Relaxed crystal structures

Ba4Zr4O11 (P4/mmm), relaxed in r2SCAN:
{"group": "P4/mmm", "cell": {"a": 8.419, "c": 4.197}, "sites": [["Ba", "4k", 0.2533, 0.2533, 0.5], ["Zr", "1a", 0, 0, 0], ["Zr", "2f", 0, 0.5, 0], ["Zr", "1c", 0.5, 0.5, 0], ["O", "4l", 0.2474, 0, 0], ["O", "4n", 0.2498, 0.5, 0], ["O", "2e", 0, 0.5, 0.5], ["O", "1d", 0.5, 0.5, 0.5]]}

Ba3Zr3O8 (P4/mmm), relaxed in r2SCAN:
{"group": "P4/mmm", "cell": {"a": 4.202, "c": 12.543}, "sites": [["Ba", "1d", 0.5, 0.5, 0.5], ["Ba", "2h", 0.5, 0.5, 0.1681], ["Zr", "1a", 0, 0, 0], ["Zr", "2g", 0, 0, 0.335], ["O", "2f", 0, 0.5, 0], ["O", "2g", 0, 0, 0.1679], ["O", "4i", 0, 0.5, 0.3371]]}

La3CO2 (P-3m1), relaxed in r2SCAN:
{"group": "P-3m1", "cell": {"a": 3.767, "c": 9.116}, "sites": [["La", "2d", "1/3", "2/3", 0.1611], ["La", "1b", 0, 0, 0.5], ["C", "1a", 0, 0, 0], ["O", "2d", "1/3", "2/3", 0.6369]]}

SrZr4C4O (P4/nmm), relaxed in r2SCAN:
{"group": "P4/nmm", "origin": 2, "cell": {"a": 3.371, "c": 24.335}, "sites": [["Sr", "2c", 0.25, 0.25, 0.9437], ["O", "2c", 0.25, 0.25, 0.0644], ["Zr", "2c", 0.25, 0.25, 0.1638], ["C", "2c", 0.25, 0.25, 0.2587], ["Zr", "2c", 0.25, 0.25, 0.3555], ["C", "2c", 0.25, 0.25, 0.4519], ["Zr", "2c", 0.25, 0.25, 0.5481], ["C", "2c", 0.25, 0.25, 0.6446], ["Zr", "2c", 0.25, 0.25, 0.7406], ["C", "2c", 0.25, 0.25, 0.8362]]}

Ba5Zr4O12 (I4/mmm), relaxed in r2SCAN:
{"group": "I4/mmm", "cell": {"a": 4.203, "c": 38.535}, "sites": [["Ba", "2b", 0, 0, 0.5], ["Ba", "4e", 0, 0, 0.3923], ["Ba", "4e", 0, 0, 0.2864], ["Zr", "4e", 0, 0, 0.054], ["Zr", "4e", 0, 0, 0.1637], ["O", "8g", 0, 0.5, 0.0532], ["O", "8g", 0, 0.5, 0.1627], ["O", "4e", 0, 0, 0.1082], ["O", "4e", 0, 0, 0.2178]]}

Ba5Zr4O12 (I4/mmm), relaxed in PBEsol:
{"group": "I4/mmm", "cell": {"a": 4.181, "c": 38.067}, "sites": [["Ba", "2b", 0, 0, 0.5], ["Ba", "4e", 0, 0, 0.3924], ["Ba", "4e", 0, 0, 0.2867], ["Zr", "4e", 0, 0, 0.0536], ["Zr", "4e", 0, 0, 0.1637], ["O", "8g", 0, 0.5, 0.0524], ["O", "8g", 0, 0.5, 0.1625], ["O", "4e", 0, 0, 0.1078], ["O", "4e", 0, 0, 0.2182]]}

BaZr6C3O6 (P-31m), relaxed in PBEsol:
{"group": "P-31m", "cell": {"a": 5.6, "c": 9.017}, "sites": [["Ba", "1b", 0, 0, 0.5], ["C", "1a", 0, 0, 0], ["C", "2c", "1/3", "2/3", 0], ["Zr", "6k", 0.3358, 0, 0.1486], ["O", "6k", 0.676, 0, 0.2747]]}

BaZr12C9O6 (C2/m), relaxed in r2SCAN:
{"group": "C2/m", "cell": {"a": 5.709, "b": 9.893, "c": 14.639, "beta": 97.45}, "sites": [["Ba", "2d", 0, 0.5, 0.5], ["C", "2a", 0, 0, 0], ["C", "4g", 0, 0.3332, 0], ["Zr", "4i", 0.6965, 0, 0.0927], ["Zr", "8j", 0.6977, 0.3337, 0.0925], ["C", "4i", 0.3969, 0, 0.1906], ["C", "8j", 0.3971, 0.3333, 0.1914], ["Zr", "4i", 0.0903, 0, 0.2801], ["Zr", "8j", 0.0938, 0.3322, 0.28], ["O", "4i", 0.7752, 0, 0.3573], ["O", "8j", 0.791, 0.3386, 0.3573]]}

BaZr16C12O8 (R-3m), relaxed in r2SCAN:
{"group": "R-3m", "cell": {"a": 6.596, "c": 43.64}, "sites": [["Ba", "3b", 0, 0, 0.5], ["C", "3a", 0, 0, 0], ["C", "9e", 0.5, 0, 0], ["Zr", "6c", 0, 0, 0.6973], ["Zr", "18h", 0.4999, 0.5001, 0.6977], ["C", "6c", 0, 0, 0.3962], ["C", "18h", 0.5016, 0.4984, 0.397], ["Zr", "6c", 0, 0, 0.0949], ["Zr", "18h", 0.5017, 0.4983, 0.0932], ["O", "6c", 0, 0, 0.7831], ["O", "18h", 0.5055, 0.4945, 0.7854]]}

BaZr9C6O6 (C2/m), relaxed in r2SCAN:
{"group": "C2/m", "cell": {"a": 5.687, "b": 9.85, "c": 11.96, "beta": 99.15}, "sites": [["Ba", "2d", 0, 0.5, 0.5], ["Zr", "2a", 0, 0, 0], ["Zr", "4g", 0, 0.334, 0], ["C", "4i", 0.3727, 0, 0.1182], ["C", "8j", 0.3732, 0.3333, 0.119], ["Zr", "4i", 0.7461, 0, 0.2295], ["Zr", "8j", 0.742, 0.332, 0.2291], ["O", "4i", 0.1184, 0, 0.3247], ["O", "8j", 0.1036, 0.3384, 0.3247]]}

BaZr12C9O6 (Cmcm), relaxed in r2SCAN:
{"group": "Cmcm", "cell": {"a": 9.887, "b": 5.711, "c": 29.028}, "sites": [["Ba", "4c", 0, 0.3339, 0.25], ["C", "4a", 0, 0, 0], ["C", "8e", 0.3332, 0, 0], ["Zr", "8f", 0, 0.6659, 0.0464], ["Zr", "16h", 0.3338, 0.6671, 0.0463], ["C", "8f", 0, 0.3337, 0.0953], ["C", "16h", 0.3334, 0.3335, 0.0957], ["Zr", "8f", 0, 0.9976, 0.14], ["Zr", "16h", 0.3321, 0.0012, 0.14], ["O", "8f", 0, 0.6566, 0.1787], ["O", "16h", 0.3386, 0.6725, 0.1787]]}

BaZr12C9O6 (P4/mmm), relaxed in r2SCAN:
{"group": "P4/mmm", "cell": {"a": 4.597, "c": 18.203}, "sites": [["Ba", "1c", 0.5, 0.5, 0], ["O", "1a", 0, 0, 0], ["Zr", "2g", 0, 0, 0.1108], ["O", "4i", 0, 0.5, 0.1122], ["Zr", "4i", 0, 0.5, 0.2354], ["C", "2g", 0, 0, 0.2318], ["C", "2h", 0.5, 0.5, 0.2455], ["Zr", "2g", 0, 0, 0.3712], ["Zr", "2h", 0.5, 0.5, 0.3642], ["C", "4i", 0, 0.5, 0.3712], ["Zr", "2e", 0, 0.5, 0.5], ["C", "1b", 0, 0, 0.5], ["O", "1d", 0.5, 0.5, 0.5]]}
